Relaxed point defects in Nb2InN (P63/mmc)

Each is one defect in a periodic cell, named by the atoms that it adds and removes. Nearby atoms may have rearranged, and its site needn't be the most stable one. Unless it was free, the lattice is the bulk crystal's, which may come from another functional.

One In vacancy (In17N18Nb36), relaxed in r2SCAN:
71
Lattice="-9.54 0 0 4.77 -8.2619 0 0 0 14.2119" pbc="T T T"
N -3.173 -5.504 0.015
N 3.173 -5.504 0.015
N 0 -0.008 0.015
Nb -1.58 -6.428 1.144
Nb 1.58 -6.428 1.144
Nb -6.364 -3.662 1.144
Nb -3.176 -3.662 1.144
Nb -7.943 -0.926 1.144
Nb -4.77 -0.918 1.134
Nb -1.597 -0.926 1.144
Nb -4.77 -6.426 1.16
Nb 0 -3.672 1.167
In -3.169 -7.35 3.553
In 3.169 -7.35 3.553
In 0 -7.346 3.553
In -4.77 -4.578 3.553
In -1.598 -4.594 3.553
In 1.598 -4.594 3.553
In -6.359 -1.835 3.553
In -3.181 -1.835 3.553
In 0 -1.827 3.553
Nb -4.77 -6.426 5.946
Nb 0 -3.672 5.939
Nb -1.58 -6.428 5.962
Nb 1.58 -6.428 5.962
Nb -6.364 -3.662 5.962
Nb -3.176 -3.662 5.962
Nb -7.943 -0.926 5.962
Nb -4.77 -0.918 5.972
Nb -1.597 -0.926 5.962
N -3.173 -5.504 7.091
N 0 -5.476 7.118
N 3.173 -5.504 7.091
N -1.563 -2.77 7.118
N 1.563 -2.77 7.118
N -4.77 -2.745 7.138
N -6.352 -0.005 7.138
N -3.188 -0.005 7.138
N 0 -0.008 7.091
Nb -3.188 -7.339 8.232
Nb 3.188 -7.339 8.232
Nb -4.77 -4.6 8.232
Nb 0 -7.32 8.267
Nb -1.606 -4.599 8.274
Nb 1.606 -4.599 8.274
Nb -6.381 -1.848 8.267
Nb -3.159 -1.848 8.267
Nb 0 -1.817 8.274
In -1.716 -6.436 10.659
In 1.716 -6.436 10.659
In -6.288 -3.776 10.659
In -3.252 -3.776 10.659
In 0 -3.672 10.659
In -4.77 -0.918 10.659
In -8.004 -0.804 10.659
In -1.536 -0.804 10.659
Nb -1.606 -4.599 13.043
Nb 1.606 -4.599 13.043
Nb 0 -1.817 13.043
Nb -3.188 -7.339 13.086
Nb 0 -7.32 13.051
Nb 3.188 -7.339 13.086
Nb -4.77 -4.6 13.086
Nb -6.381 -1.848 13.051
Nb -3.159 -1.848 13.051
N 0 -5.476 14.2
N -1.563 -2.77 14.2
N 1.563 -2.77 14.2
N -4.77 -2.745 14.18
N -6.352 -0.005 14.18
N -3.188 -0.005 14.18
